Relaxed surfaces of MgTa2O6 (Pbcn)

Miller indices refer to the conventional cell with roughly a = 14.2 Å, b = 5.7 Å, c = 5.0 Å. A slab's termination, or an adsorbate's site, needn't be the most stable one. Unless it was free, the lattice is the bulk crystal's, which may come from another functional.

A (110) slab (8 Mg, 48 O and 16 Ta atoms), relaxed in r2SCAN:
72
Lattice="5.0381 0 0 0 15.2953 0 0 0 25.1149" pbc="T T F"
O 4.821 6.803 7.429
O 2.736 14.451 7.429
O 2.189 1.88 8.159
O 0.33 9.527 8.159
O 2.833 4.76 8.289
O 4.725 12.407 8.289
Ta 3.457 0.52 8.355
Mg 1.293 5.967 8.368
Ta 4.1 8.168 8.355
Mg 1.226 13.614 8.368
O 0.283 0.046 8.703
O 2.236 7.693 8.703
O 4.549 2.436 9.233
O 3.008 10.083 9.233
Ta 3.615 4.113 9.754
O 0.274 5.052 9.846
Ta 3.942 11.761 9.754
O 2.245 12.7 9.846
Ta 1.11 1.52 9.895
Ta 1.409 9.167 9.895
O 2.744 0.216 10.058
O 4.813 7.864 10.058
O 2.039 3.1 10.582
O 0.48 10.748 10.582
O 2.789 5.546 10.953
O 4.768 13.193 10.953
O 0.414 0.796 11.444
O 2.105 8.444 11.444
Ta 1.146 4.837 11.718
Ta 1.373 12.485 11.718
Mg 3.747 7.271 11.802
Mg 3.81 14.919 11.802
O 4.549 3.635 11.862
O 3.008 11.283 11.862
O 0.428 6.349 12.391
O 2.091 13.997 12.391
O 2.947 1.299 12.724
O 4.61 8.946 12.724
Mg 1.228 0.377 13.313
O 2.03 4.012 13.253
Mg 1.291 8.024 13.313
O 0.489 11.66 13.253
Ta 3.665 2.811 13.397
Ta 3.892 10.458 13.397
O 2.933 6.852 13.671
O 4.624 14.499 13.671
O 0.27 2.102 14.162
O 2.249 9.75 14.162
O 4.558 4.547 14.533
O 2.999 12.195 14.533
O 0.225 7.431 15.057
O 2.294 15.079 15.057
Ta 3.629 6.128 15.22
Ta 3.929 13.776 15.22
O 2.793 2.596 15.268
O 4.764 10.243 15.268
Ta 1.096 3.535 15.361
Ta 1.423 11.182 15.361
O 2.03 5.212 15.882
O 0.489 12.86 15.882
O 2.802 7.602 16.412
O 4.755 15.25 16.412
Mg 3.812 1.681 16.746
Mg 3.745 9.329 16.746
O 0.314 2.888 16.826
Ta 0.938 7.128 16.76
O 2.205 10.536 16.826
Ta 1.581 14.775 16.76
O 4.708 5.768 16.956
O 2.849 13.416 16.956
O 2.302 0.844 17.686
O 0.217 8.492 17.686

A (010) slab (8 Mg, 48 O and 16 Ta atoms), relaxed in r2SCAN:
72
Lattice="5.0381 0 0 0 14.1883 0 0 0 25.1285" pbc="T T F"
O 2.457 1.371 7.327
O 0.062 12.817 7.327
O 4.807 3.519 7.529
O 2.852 5.885 7.528
O 4.705 8.304 7.528
O 2.751 10.67 7.529
Mg 1.26 7.094 8.004
Ta 1.197 2.33 8.169
Ta 1.322 11.858 8.169
Mg 3.779 0 8.626
Ta 3.789 4.801 8.619
Ta 3.768 9.387 8.619
O 2.222 3.615 9.126
O 0.37 5.739 9.12
O 2.149 8.45 9.12
O 0.298 10.573 9.126
O 0.318 1.088 9.156
O 2.201 13.101 9.156
O 2.923 1.184 10.338
O 2.903 5.743 10.294
O 4.654 8.445 10.294
O 4.634 13.005 10.338
O 4.705 3.615 10.397
O 2.852 10.573 10.397
Mg 1.26 0 10.661
Ta 1.272 4.855 10.769
Ta 1.247 9.334 10.769
Ta 3.762 2.273 11.519
Ta 3.795 11.915 11.519
Mg 3.779 7.094 11.62
O 2.146 3.491 11.882
O 0.458 5.979 11.925
O 2.061 8.209 11.925
O 0.373 10.697 11.882
O 0.36 1.364 11.994
O 2.159 12.824 11.994
O 2.879 1.364 13.134
O 4.678 12.824 13.134
O 4.665 3.491 13.246
O 2.977 5.979 13.203
O 4.58 8.209 13.203
O 2.892 10.697 13.246
Mg 1.26 7.094 13.508
Ta 1.243 2.273 13.61
Ta 1.276 11.915 13.61
Ta 3.791 4.855 14.359
Ta 3.766 9.334 14.359
Mg 3.779 0 14.467
O 2.186 3.615 14.732
O 0.333 10.573 14.732
O 0.404 1.184 14.791
O 0.384 5.743 14.835
O 2.135 8.445 14.835
O 2.115 13.005 14.791
O 2.837 1.088 15.973
O 4.741 3.615 16.003
O 2.889 5.739 16.008
O 4.668 8.45 16.008
O 2.817 10.573 16.003
O 4.72 13.101 15.973
Mg 1.26 0 16.502
Ta 1.27 4.801 16.509
Ta 1.249 9.387 16.509
Ta 3.716 2.33 16.96
Ta 3.841 11.858 16.96
Mg 3.779 7.094 17.124
O 2.287 3.519 17.599
O 0.333 5.885 17.6
O 2.186 8.304 17.6
O 0.232 10.67 17.599
O 4.976 1.371 17.801
O 2.581 12.817 17.801

A (211) slab (16 Mg, 96 O and 32 Ta atoms), relaxed in r2SCAN:
144
Lattice="7.6172 0 0 -0.9527 16.0755 0 0 0 29.3005" pbc="T T F"
O 3.224 10.165 7.441
O 3.607 7.345 7.865
O 0.49 9.364 7.93
O 2.596 4.96 8.085
Ta 2.39 8.777 8.261
Mg 4.579 11.192 8.388
O -0.22 4.323 8.458
O 0.889 7.082 8.713
O 0.427 1.497 8.921
Ta 4.171 5.745 8.926
Ta 6.879 8.429 9.024
O 6.093 12.266 9.031
Ta 1.101 5.227 9.215
O 5.441 9.58 9.162
O 5.947 15.128 9.226
Mg 6.509 2.769 9.322
O 4.768 4 9.252
O 5.866 6.767 9.308
O 5.128 1.276 9.622
O 3.134 14.499 9.717
Ta 0.872 0.127 10
Mg 3.504 2.499 10.026
O 2.633 9.148 10.037
O 3.52 11.747 9.965
O 0.519 14.074 10.282
Ta 4.535 15.673 10.313
O 3.151 6.157 10.425
O 1.855 3.77 10.45
Ta 2.276 12.974 10.547
O 2.516 0.82 10.619
O 0.841 11.621 10.686
Ta 6.7 12.667 10.65
O -0.223 8.54 10.828
Mg 4.367 9.966 10.963
O 0.321 5.765 11.121
O 7.259 0.395 11.377
O 6.919 3.31 11.387
O 5.32 13.817 11.501
Mg 1.369 9.734 11.561
O 4.819 7.997 11.715
O 5.98 11.143 11.729
Ta 6.566 6.945 11.777
O 4.157 2.719 11.927
O 5.273 5.488 12.072
Ta 1.087 3.892 12.211
O 3.809 15.789 12.21
Ta 3.386 6.8 12.298
O 2.596 13.318 12.357
O 1.99 7.914 12.543
O 3.058 10.461 12.478
Mg 3.174 1.006 12.6
Ta 5.542 3.606 12.686
O 1.492 2.253 12.849
O 2.51 5.078 12.919
O -0.099 12.823 13.064
O 0.902 15.593 13.095
Mg 0.161 0.736 13.298
Ta 4.499 14.291 13.281
O 0.376 9.975 13.36
O 6.962 7.373 13.472
O 6.17 2.015 13.741
O -0.213 4.454 13.701
Ta 6.616 11.125 13.651
Ta 1.282 13.978 13.814
O 4.731 12.365 13.878
O 5.89 15.146 14.05
O 5.213 9.833 14.146
O 4.021 6.776 14.167
Ta 3.466 10.86 14.203
Mg 1.041 8.209 14.33
O 4.649 4.031 14.477
O 3.07 14.554 14.582
O 3.594 1.522 14.719
O 2.015 12.045 14.824
Mg 5.624 7.867 14.97
Ta 3.198 5.216 15.097
O 2.643 9.3 15.133
O 1.451 6.243 15.155
O 0.775 0.93 15.251
O 1.934 3.71 15.423
Ta 5.383 2.097 15.486
Ta 0.048 4.95 15.65
O 6.877 11.622 15.6
O 0.495 14.06 15.56
O -0.297 8.703 15.829
O 6.289 6.1 15.941
Ta 2.165 1.785 16.019
Mg 6.503 15.34 16.002
O 5.762 0.483 16.206
O 6.764 3.253 16.236
O 4.155 10.998 16.382
O 5.173 13.822 16.451
Ta 1.123 12.469 16.615
Mg 3.491 15.07 16.7
O 3.607 5.615 16.823
O 4.674 8.161 16.757
O 4.068 2.757 16.943
Ta 3.278 9.275 17.002
O 2.855 0.286 17.091
Ta 5.578 12.183 17.089
O 1.392 10.587 17.229
O 2.508 13.357 17.374
Ta 0.099 9.13 17.524
O 0.684 4.933 17.571
O 1.846 8.079 17.586
Mg 5.295 6.342 17.74
O 1.344 2.259 17.8
O -0.255 12.766 17.913
O -0.594 15.681 17.924
O 6.343 10.31 18.179
Mg 2.298 6.11 18.337
O 6.887 7.535 18.473
O 5.824 4.454 18.615
Ta -0.036 3.409 18.65
O 4.149 15.256 18.682
Ta 4.388 3.101 18.754
O 3.513 9.919 18.876
O 4.809 12.306 18.85
Ta 2.129 0.403 18.988
O 6.146 2.001 19.019
O 3.145 4.328 19.335
O 4.031 6.927 19.264
Mg 3.16 13.576 19.274
Ta 5.792 15.949 19.301
O 3.53 1.577 19.584
O 1.536 14.8 19.678
O 0.799 9.308 19.992
O 1.896 12.076 20.049
Mg 0.155 13.307 19.978
O 0.717 0.948 20.074
O 1.224 6.496 20.139
Ta 5.564 10.849 20.086
O 0.572 3.81 20.27
Ta -0.214 7.646 20.277
Ta 2.494 10.33 20.374
O 6.237 14.578 20.379
O 5.776 8.993 20.587
O 6.885 11.752 20.842
Mg 2.085 4.883 20.912
Ta 4.275 7.299 21.04
O 4.069 11.115 21.215
O 6.174 6.711 21.37
O 3.058 8.73 21.436
O 3.44 5.91 21.86

A (311) slab (16 Mg, 96 O and 32 Ta atoms), relaxed in r2SCAN:
144
Lattice="7.6172 0 0 2.3796 18.1608 0 0 0 27.0391" pbc="T T F"
O 9.418 15.154 7.331
O 2.576 6.235 7.947
O 0.385 2.315 8.052
O 7.429 5.402 8.224
O 3.609 8.585 8.236
O 6.724 14.475 8.229
O 9.357 17.825 8.193
O 3.12 11.441 8.367
O 6.553 17.424 8.411
O 3.985 17.015 8.716
O 5.194 2.098 8.806
Mg 6.586 3.634 8.75
O 8.051 10.79 8.817
O 4.752 4.975 8.89
Ta 4.174 6.756 8.929
O 8.459 8.255 8.865
Ta 2.377 9.875 8.887
O 4.11 14.564 8.891
Ta 2.379 15.7 8.851
Ta 5.66 15.764 8.932
Ta 0.944 0.866 8.972
Mg 7.834 12.999 8.966
Ta 1.082 6.26 9.109
Ta 5.507 0.311 9.25
Mg 3.55 3.309 9.39
Mg 4.425 12.575 9.369
O 5.855 7.73 9.474
Ta 6.823 9.452 9.552
O 2.535 1.567 9.686
O 5.387 10.552 9.8
O 9.346 13.908 9.839
O 1.846 4.567 10.003
O 8.537 16.427 10.087
O 7.312 0.933 10.371
O 6.322 12.968 10.376
O 3.144 6.891 10.47
O 2.621 9.874 10.698
O 6.938 3.885 10.849
O 5.898 15.838 10.817
O 7.941 6.422 11.05
O 4.753 0.161 11.089
O 3.681 12.409 11.219
O 4.173 3.208 11.291
O 7.343 9.179 11.329
O 3.217 15.263 11.511
Mg 3.186 1.387 11.678
Mg 4.358 10.513 11.66
Ta 2.304 13.526 11.669
Ta 1.103 4.3 11.774
O 5.277 5.901 11.949
O 8.511 12.118 11.884
Ta 7.816 16.621 11.89
O 4.247 17.98 11.899
Ta 6.54 7.391 11.96
O 1.503 2.575 12.102
O 4.809 8.441 12.074
Ta 6.754 13.092 12.143
Ta 5.572 3.913 12.21
O 8.027 14.627 12.164
Mg 0.17 0.967 12.317
Mg 1.378 10.112 12.308
Ta 3.383 7.137 12.446
Ta 4.621 16.267 12.355
O 2.523 5.342 12.699
O 5.958 11.377 12.77
O 9.214 17.347 12.777
O 6.164 2.153 12.93
O 1.975 8.169 12.909
O 5.33 14.135 13.01
O 6.392 16.669 13.236
O 7.431 4.581 13.313
O 3.07 10.666 13.332
O 6.927 7.495 13.708
O 2.566 13.58 13.726
O 3.604 1.492 13.803
O 4.666 4.026 14.029
O 8.022 9.992 14.131
O 3.833 16.007 14.109
O 0.783 0.813 14.262
O 4.039 6.784 14.269
O 7.473 12.818 14.34
Ta 6.614 11.024 14.593
Ta 5.376 1.894 14.684
Mg 8.619 8.049 14.731
Mg 9.826 17.194 14.722
Ta 4.425 14.248 14.829
O 1.969 3.534 14.875
Ta 3.243 5.068 14.896
O 8.494 15.586 14.937
O 5.188 9.72 14.965
O 5.749 0.181 15.14
Ta 2.181 1.539 15.15
Ta 3.456 10.769 15.079
O 4.72 12.26 15.09
O 1.485 6.043 15.155
Ta 8.894 13.861 15.265
Ta 7.693 4.634 15.37
Mg 5.638 7.648 15.379
Mg 6.811 16.774 15.361
O 6.78 2.898 15.528
O 2.654 8.982 15.71
O 5.824 14.953 15.748
O 6.316 5.752 15.82
O 5.244 18 15.95
O 2.056 11.739 15.989
O 4.099 2.322 16.222
O 3.059 14.276 16.19
O 7.376 8.287 16.341
O 6.853 11.269 16.569
O 3.674 5.193 16.663
O 2.685 17.227 16.668
O 1.46 1.733 16.952
O 8.151 13.593 17.036
O 0.651 4.253 17.2
O 4.61 7.608 17.239
O 7.462 16.594 17.353
Ta 3.173 8.709 17.487
O 4.142 10.431 17.565
Mg 6.446 14.852 17.65
Mg 5.572 5.586 17.67
Ta 4.49 17.85 17.789
Ta 8.915 11.901 17.93
Ta 4.337 2.396 18.107
O 5.886 3.596 18.148
Mg 2.163 5.162 18.073
Ta 5.823 11.405 18.11
O 5.245 13.186 18.149
Ta 9.053 17.295 18.067
Ta 7.618 2.461 18.188
O 1.946 7.371 18.222
Ta 7.62 8.286 18.152
O 1.538 9.906 18.174
O 4.803 16.063 18.233
O 6.012 1.146 18.323
Mg 3.41 14.527 18.289
O 3.444 0.737 18.629
O 6.877 6.72 18.672
O 0.64 0.336 18.847
O 3.272 3.686 18.81
O 6.388 9.576 18.803
O 2.568 12.758 18.815
O 9.612 15.846 18.987
O 7.42 11.926 19.092
O 0.579 3.007 19.708

A (310) slab (12 Mg, 72 O and 24 Ta atoms), relaxed in r2SCAN:
108
Lattice="5.0381 0 0 0 22.2499 0 0 0 25.0524" pbc="T T F"
O 1.323 15.145 6.366
O 0.723 20.888 6.93
O 1.563 2.036 6.961
O 0.921 12.273 7.001
O 0.988 5.251 7.084
O 1.621 8.981 7.191
Ta 1.443 0.145 7.675
Mg 1.382 7.152 7.747
Ta 1.337 14.012 7.659
Ta 1.078 3.633 7.869
Ta 1.051 10.558 7.941
Mg 0.725 19.246 7.936
O 4.546 17.718 8.071
O 3.065 21.795 8.123
O 3.125 13.836 8.268
O 4.408 3.166 8.424
O 3.12 6.539 8.435
O 4.432 10.149 8.459
O 0.429 14.8 9.237
O 0.537 0.337 9.265
O 2.183 18.759 9.278
O 2.048 3.897 9.477
O 1.953 11.063 9.492
O 0.427 7.523 9.691
Ta 3.802 17.762 9.693
O 4.803 19.67 9.894
Mg 3.867 21.63 9.904
O 2.92 16.057 10.044
Ta 3.75 6.742 10.079
Ta 3.831 13.914 10.067
O 2.999 1.3 10.241
Mg 3.693 10.387 10.238
Ta 3.733 2.941 10.26
O 4.56 12.285 10.334
O 4.629 4.987 10.443
O 2.882 8.483 10.516
O 0.424 17.29 10.812
O 2.12 21.023 10.944
O 2.145 13.706 10.997
Mg 1.29 0.691 11.127
O 0.371 2.621 11.127
Ta 1.331 19.4 11.052
O 2.118 6.139 11.227
Ta 1.299 15.555 11.227
O 0.392 9.826 11.335
Mg 1.244 11.754 11.299
Ta 1.211 8.234 11.454
Ta 1.187 4.476 11.552
O 4.681 14.713 11.732
O 2.969 18.421 11.725
O 4.629 22.02 11.799
O 2.855 3.547 11.939
O 2.933 10.875 12.139
O 4.645 7.234 12.208
O 2.105 15.771 12.833
O 0.393 19.412 12.764
O 2.183 0.848 13.034
O 0.409 4.625 13.174
O 2.068 8.224 13.248
O 0.357 11.932 13.241
Ta 3.851 22.169 13.421
Ta 3.827 18.411 13.519
O 4.646 16.82 13.638
Ta 3.738 11.091 13.746
Mg 3.794 14.891 13.674
O 2.92 20.507 13.746
O 4.667 1.775 13.846
Mg 3.747 3.704 13.846
Ta 3.706 7.245 13.921
O 2.917 5.622 14.029
O 2.893 12.939 13.976
O 4.614 9.355 14.161
O 2.156 18.162 14.457
O 0.409 21.658 14.53
O 0.478 14.36 14.639
Ta 1.305 1.455 14.713
O 2.039 3.095 14.732
Mg 1.345 16.258 14.735
O 2.118 10.588 14.929
Ta 1.207 12.731 14.906
Ta 1.287 19.903 14.894
Mg 1.171 5.015 15.069
O 0.235 6.975 15.079
Ta 1.235 8.883 15.28
O 4.611 19.122 15.282
O 2.99 0.498 15.496
O 3.084 15.582 15.48
O 4.501 4.058 15.708
O 2.855 7.886 15.695
O 4.609 11.846 15.735
O 0.629 1.229 16.549
O 0.606 16.496 16.514
O 1.918 20.106 16.538
O 1.912 12.81 16.705
O 1.973 4.85 16.849
O 0.491 8.928 16.902
Mg 4.313 7.399 17.037
Ta 3.986 16.087 17.032
Ta 3.96 0.762 17.104
Mg 3.656 19.493 17.225
Ta 3.595 4.25 17.297
Ta 3.7 12.634 17.314
O 3.417 17.665 17.782
O 4.05 21.394 17.889
O 3.474 2.359 18.012
O 4.315 5.757 18.042
O 4.116 14.372 17.972
O 3.714 11.5 18.607

A (111) slab (12 Mg, 72 O and 24 Ta atoms), relaxed in r2SCAN with the first 44 atoms held:
108
Lattice="7.6172 0 0 3.3322 14.6829 0 0 0 26.3125" pbc="T T F"
Mg 3.187 0.573 11.004
Mg 8.662 7.915 11.004
O 4.019 6.476 11.101
O 7.404 4.119 11.155
O 6.878 11.536 11.506
O 2.645 9.179 11.56
Mg 0.145 0.399 11.657
Mg 5.62 7.741 11.657
O 6.162 1.772 11.804
O 5.193 13.881 11.793
O 4.663 3.877 12.065
O 1.455 6.194 12.162
Ta 3.239 5.213 12.338
Ta 8.763 12.569 12.284
O 7.335 8.715 12.372
O 4.144 11.134 12.38
Ta 5.568 12.43 12.807
O 10.153 13.62 12.774
O 3.597 1.49 12.864
Ta 7.661 5.074 12.861
O 1.929 3.791 13.023
O 6.271 6.229 12.959
O 9.02 10.892 13.29
O 4.678 8.454 13.354
O 7.352 13.193 13.448
O 0.796 1.063 13.538
Ta 5.381 2.253 13.505
Ta 3.288 9.609 13.451
O 6.805 3.549 13.933
O 3.614 5.968 13.94
Ta 2.186 2.114 14.028
Ta 7.71 9.47 13.974
O 9.495 8.489 14.151
O 6.286 10.806 14.248
O 5.757 0.802 14.52
O 4.788 12.91 14.509
Mg 5.33 6.942 14.655
Mg 10.804 14.284 14.655
O 4.072 3.146 14.806
O 8.304 5.504 14.753
O 6.93 8.207 15.211
O 3.545 10.564 15.157
Mg 2.287 6.768 15.308
Mg 7.762 14.11 15.308
O 7.476 7.51 7.522
O 10.234 12.833 7.778
O 2.096 2.795 8.05
O 8.083 14.665 7.999
Mg 3.302 1.309 8.134
O 4.726 6.67 8.085
O 5.324 14.507 8.133
Mg 8.938 8.568 8.191
O 7.859 4.847 8.533
Ta 6.658 6.267 8.593
O 2.796 9.803 8.644
O 7.389 11.96 8.697
Ta 4.075 13.395 8.784
Ta 8.702 13.352 9.009
O 6.923 2.439 9.152
O 2.119 7.184 9.309
O 5.164 4.662 9.392
Ta 3.505 5.959 9.351
Ta 1.094 3.215 9.506
O 4.77 11.768 9.544
O 7.937 9.423 9.702
O 4.204 1.901 9.842
Ta 6.623 10.649 9.896
O 10.496 14.242 9.905
O 2.537 4.508 10.221
Ta 3.35 10.367 10.245
Ta 5.601 3.036 10.315
O 6.877 6.996 10.262
O 5.167 9.429 10.326
O 1.484 1.693 10.615
O 9.623 11.77 10.584
O 7.999 13.804 10.79
O 2.95 0.879 15.523
O 1.326 2.913 15.728
O 9.465 12.99 15.698
O 5.782 5.253 15.987
Ta 5.348 11.646 15.998
Ta 7.6 4.316 16.068
O 4.073 7.686 16.05
O 8.413 10.175 16.091
O 0.453 0.441 16.408
Ta 4.326 4.034 16.417
O 6.745 12.782 16.471
O 3.012 5.26 16.61
O 6.179 2.914 16.769
Ta 9.855 11.467 16.807
O 5.785 10.021 16.92
O 8.83 7.499 17.004
Ta 7.445 8.724 16.962
O 4.026 12.244 17.161
Ta 2.247 1.331 17.303
Ta 6.874 1.288 17.528
O 3.561 2.722 17.615
O 8.153 4.88 17.668
Ta 4.292 8.416 17.719
O 3.09 9.836 17.779
Mg 2.011 6.115 18.121
O 5.626 0.176 18.179
O 6.223 8.013 18.227
Mg 7.647 13.374 18.178
O 2.866 0.017 18.314
O 8.853 11.887 18.263
O 0.715 1.85 18.535
O 3.473 7.173 18.79
